Relaxed structures: I-42d CuInS2(110) on Pm-3m KTaO3(110)

1 cell of CuInS2(110) on 2 of KTaO3(110), with [1-1-1] along [1-11]; the film is strained by +2.4% and +1.5% in the plane and −1.7% along its normal. The learned potential PET-MAD placed the film on the substrate, for up to three pairs of terminations. DFT then relaxed up to 6 Å on each side of the interface, with the rest of the substrate held and the rest of the film rigid, and the same atoms of each slab alone.

The interface (12 Cu, 12 In, 14 K, 42 O, 24 S and 14 Ta atoms), relaxed in r2SCAN+rVV10:
118
Lattice="3.982 5.6315 0 -3.982 5.6315 0 0 0 56" pbc="T T F"
O -1.989 3.974 7.1
O 1.993 3.974 7.1
K -0.002 5.551 7.866
K -0.002 11.183 7.866
O 0 2.581 8.455
Ta -1.999 2.902 8.535
Ta 1.983 2.902 8.535
O 0 8.213 8.455
O -1.99 6.767 9.65
O 1.992 6.767 9.65
O -1.994 4.091 9.938
O 1.988 4.091 9.938
Ta -1.992 5.68 11.224
Ta 1.99 5.68 11.224
K -0.002 2.818 11.277
O 0 5.622 11.261
K -0.002 8.449 11.277
O 0 11.254 11.261
O -1.991 4.224 12.638
O 1.991 4.224 12.638
O -1.991 7.039 12.638
O 1.991 7.039 12.638
K 0 0 14.046
Ta -1.991 2.816 14.046
O 0 2.816 14.046
Ta 1.991 2.816 14.046
K 0 5.631 14.046
O 0 8.447 14.046
O -1.991 4.224 15.454
O 1.991 4.224 15.454
O -1.991 7.039 15.454
O 1.991 7.039 15.454
O 0 0 16.862
K 0 2.816 16.862
Ta -1.991 5.631 16.862
O 0 5.631 16.862
Ta 1.991 5.631 16.862
K 0 8.447 16.862
O -1.991 4.224 18.27
O 1.991 4.224 18.27
O -1.991 7.039 18.27
O 1.991 7.039 18.27
K 0 0 19.678
Ta -1.991 2.816 19.678
O 0 2.816 19.678
Ta 1.991 2.816 19.678
K 0 5.631 19.678
O 0 8.447 19.678
O -1.988 4.194 21.072
O 1.98 4.193 21.077
O -1.989 7.024 21.104
O 1.987 7.021 21.115
K 0.013 2.797 22.478
O -0.004 5.589 22.503
Ta 2.017 5.637 22.5
Ta -1.964 5.658 22.494
K 0.004 8.419 22.469
O -0.005 11.198 22.467
O -2.005 4.102 23.824
O 2.001 4.092 23.838
O -2.052 6.871 23.975
O 2.033 6.858 24.001
Ta -1.984 2.873 25.216
O -0.005 8.094 25.201
Ta 2.031 2.872 25.27
K 0.024 0.086 25.448
O -0.005 2.81 25.356
K 0.024 5.5 25.825
O -2.409 4.025 26.591
O 2.379 4.103 26.6
S -1.945 7.021 27.647
S 2.074 7.085 27.717
In 0 8.668 27.806
Cu 0.123 2.377 28.256
S -0.162 4.239 29.499
Cu -2.006 5.681 29.544
In 1.945 5.539 29.641
S 0.121 9.976 29.863
S -1.898 7.073 31.415
In -0.04 2.771 31.54
S 1.837 7.051 31.637
Cu -0.028 8.399 31.564
S -0.139 9.879 33.339
In -2.019 5.605 33.444
Cu 1.963 5.613 33.446
S 0.084 4.25 33.553
S 2.076 7.066 35.249
Cu -0.027 2.798 35.356
In -0.028 8.42 35.357
S -2.13 7.062 35.463
S -0.139 4.247 37.161
Cu -2.018 5.613 37.268
In 1.963 5.605 37.267
S 0.084 9.882 37.376
S -1.906 7.066 39.072
In -0.028 2.789 39.18
Cu -0.027 8.43 39.178
S 1.852 7.062 39.286
S -0.139 9.879 40.984
In -2.019 5.605 41.089
Cu 1.963 5.613 41.091
S 0.084 4.25 41.198
S 2.076 7.066 42.894
Cu -0.027 2.798 43.001
In -0.028 8.42 43.002
S -2.13 7.062 43.108
S -0.131 4.245 44.795
Cu -2.002 5.608 44.945
In 1.947 5.626 44.925
S 0.074 9.901 45.01
S -1.83 7.13 46.698
In 0.029 2.761 46.817
S 1.84 7.141 46.91
Cu -0.004 8.64 46.964
In -2.151 5.184 48.175
Cu 1.985 5.272 48.153
S 0.048 4.259 48.781
S -0.207 9.825 48.899

The strained slab of I-42d CuInS2(110) alone (12 Cu, 12 In and 24 S atoms), relaxed in r2SCAN+rVV10:
48
Lattice="3.982 5.6315 0 -3.982 5.6315 0 0 0 34.56" pbc="T T F"
S -2.229 6.974 6.612
S 2.033 7.035 6.709
Cu -0.03 2.427 7.331
In -0.172 7.956 7.303
Cu -1.985 5.754 8.518
S -0.155 4.28 8.594
In 2.01 5.542 8.681
S 0.151 9.899 8.792
S -1.919 7.044 10.485
In -0.049 2.763 10.586
Cu -0.02 8.4 10.561
S 1.847 7.018 10.706
S -0.146 9.839 12.396
In -2.026 5.565 12.501
Cu 1.957 5.573 12.503
S 0.077 4.21 12.61
S 2.069 7.026 14.306
Cu -0.034 2.758 14.413
In -0.035 8.38 14.414
S -2.137 7.022 14.52
S -0.146 4.207 16.218
Cu -2.025 5.573 16.325
In 1.956 5.565 16.324
S 0.077 9.842 16.433
S -1.913 7.026 18.128
In -0.035 2.749 18.237
Cu -0.034 8.39 18.235
S 1.845 7.022 18.343
S -0.146 9.839 20.041
In -2.026 5.565 20.146
Cu 1.957 5.573 20.148
S 0.077 4.21 20.255
S 2.069 7.026 21.951
Cu -0.034 2.758 22.058
In -0.035 8.38 22.059
S -2.137 7.022 22.165
S -0.138 4.205 23.852
Cu -2.009 5.568 24.002
In 1.94 5.586 23.982
S 0.067 9.861 24.067
S -1.837 7.09 25.755
In 0.023 2.721 25.874
S 1.833 7.1 25.967
Cu -0.011 8.6 26.021
In -2.158 5.144 27.232
Cu 1.979 5.232 27.21
S 0.041 4.219 27.838
S -0.214 9.785 27.956
